Relaxed crystal structures

Tm2Te5 (Cmcm), relaxed in r2SCAN+D4:
{"group": "Cmcm", "cell": {"a": 4.338, "b": 43.135, "c": 4.325}, "sites": [["Tm", "4c", 0, 0.0998, 0.25], ["Tm", "4c", 0, 0.3072, 0.25], ["Te", "4c", 0, 0.1734, 0.25], ["Te", "4c", 0, 0.3784, 0.25], ["Te", "4c", 0, 0.544, 0.25], ["Te", "4c", 0, 0.7502, 0.25], ["Te", "4c", 0, 0.9561, 0.25]]}
